Relaxed structures: P-3m1 MgI2(01-11) on R-3m Sr2NI(10-11)

2 cells of MgI2(01-11) on 2 of Sr2NI(10-11), with [1-213] along [1-210]; the film is strained by +0.0% and −3.1% in the plane and +1.1% along its normal. The learned potential PET-MAD placed the film on the substrate, for up to three pairs of terminations. DFT then relaxed up to 6 Å on each side of the interface, with the rest of the substrate held and the rest of the film rigid, and the same atoms of each slab alone.

The interface (36 I, 12 Mg, 12 N and 24 Sr atoms), relaxed in r2SCAN+rVV10:
84
Lattice="8.0054 0 0 -2.0014 7.7979 0 0 0 53.76" pbc="T T F"
I 0.003 1.521 6.576
Sr 1.929 3.887 7.998
Sr 6.087 3.882 7.986
N 4.007 5.041 9.015
N -0.005 5.079 9.052
Sr 5.997 6.699 9.659
Sr 2.013 6.632 9.812
I 2.025 1.534 10.379
I 5.985 1.534 10.376
Sr 4.03 4.242 11.356
Sr -0.025 4.256 11.384
N 1.999 5.767 12.273
N 6.004 5.765 12.284
Sr 0 7.214 13.18
Sr 4.003 7.214 13.18
I 0 2.101 13.946
I 4.003 2.101 13.946
Sr 2.001 4.786 14.713
Sr 6.004 4.786 14.713
N 0 6.257 15.661
N 4.003 6.257 15.661
Sr 2.001 7.728 16.608
Sr 6.004 7.728 16.608
I 2.001 2.615 17.375
I 6.004 2.615 17.375
Sr 0 5.299 18.141
Sr 4.003 5.299 18.141
N 2.001 6.771 19.089
N 6.004 6.771 19.089
Sr 2.001 0.444 20.037
Sr 6.004 0.444 20.037
I 0 3.128 20.803
I 4.003 3.128 20.803
Sr 2.001 5.813 21.569
Sr 6.004 5.813 21.569
N -0.003 7.254 22.464
N 4.008 7.255 22.461
Sr -0.003 0.985 23.389
Sr 4.005 0.989 23.376
I 2.038 3.652 24.332
I 5.975 3.631 24.457
Sr 3.998 6.361 24.908
Sr 0.008 6.329 24.979
N -0.011 0.111 25.697
N 4.008 0.138 25.676
Sr 1.993 1.287 26.726
Sr 6.006 1.166 26.88
I 0.106 3.945 27.747
I 3.728 2.489 29.62
I 2.827 6.48 29.872
Mg 1.332 4.09 30.275
Mg 2.642 0.131 30.831
I 0.049 1.526 30.873
I -1.042 5.591 30.988
I 1.961 4.162 33.306
I 3.03 0.31 33.583
Mg 0.486 1.74 33.807
Mg -0.496 5.607 33.822
I 6.009 3.161 34.103
I 5.021 7.073 34.134
I 0.876 1.831 36.726
I -0.125 5.73 36.726
Mg 6.407 3.261 37.024
Mg 5.406 7.16 37.024
I 4.932 0.791 37.32
I 3.931 4.69 37.32
I 6.765 3.361 39.949
I 5.764 7.26 39.949
Mg 5.291 0.892 40.246
Mg 4.291 4.791 40.246
I 2.815 2.32 40.543
I 1.815 6.219 40.543
I 5.629 0.971 43.179
I 4.628 4.87 43.179
Mg 3.164 2.412 43.471
Mg 2.164 6.311 43.471
I 0.643 3.841 43.626
I -0.358 7.74 43.626
I 3.428 2.481 46.387
I 2.427 6.38 46.387
Mg 0.849 3.893 46.453
Mg -0.152 7.792 46.453
I -0.326 1.515 47.275
I -1.326 5.414 47.275

The strained slab of P-3m1 MgI2(01-11) alone (24 I and 12 Mg atoms), relaxed in r2SCAN+rVV10:
36
Lattice="8.0054 0 0 -2.0014 7.7979 0 0 0 30.72" pbc="T T F"
I 4.001 2.615 6.731
I 2.989 6.511 6.716
Mg 2.823 0.234 7.543
Mg 1.82 4.133 7.545
I 0.245 1.645 7.609
I -0.759 5.545 7.613
I 3.03 0.285 10.37
I 2.031 4.185 10.373
Mg 0.51 1.715 10.522
Mg -0.493 5.613 10.522
I 6.051 3.154 10.821
I 5.049 7.055 10.82
I 0.86 1.806 13.455
I -0.14 5.705 13.455
Mg 6.391 3.236 13.752
Mg 5.391 7.135 13.752
I 4.916 0.766 14.049
I 3.915 4.665 14.049
I 6.749 3.336 16.677
I 5.749 7.235 16.677
Mg 5.276 0.867 16.975
Mg 4.275 4.766 16.975
I 2.8 2.296 17.271
I 1.799 6.195 17.271
I 5.613 0.946 19.907
I 4.613 4.845 19.907
Mg 3.149 2.387 20.199
Mg 2.148 6.286 20.199
I 0.627 3.816 20.354
I -0.374 7.715 20.354
I 3.413 2.456 23.115
I 2.412 6.355 23.115
Mg 0.833 3.868 23.181
Mg -0.168 7.767 23.181
I -0.341 1.49 24.004
I -1.342 5.389 24.004
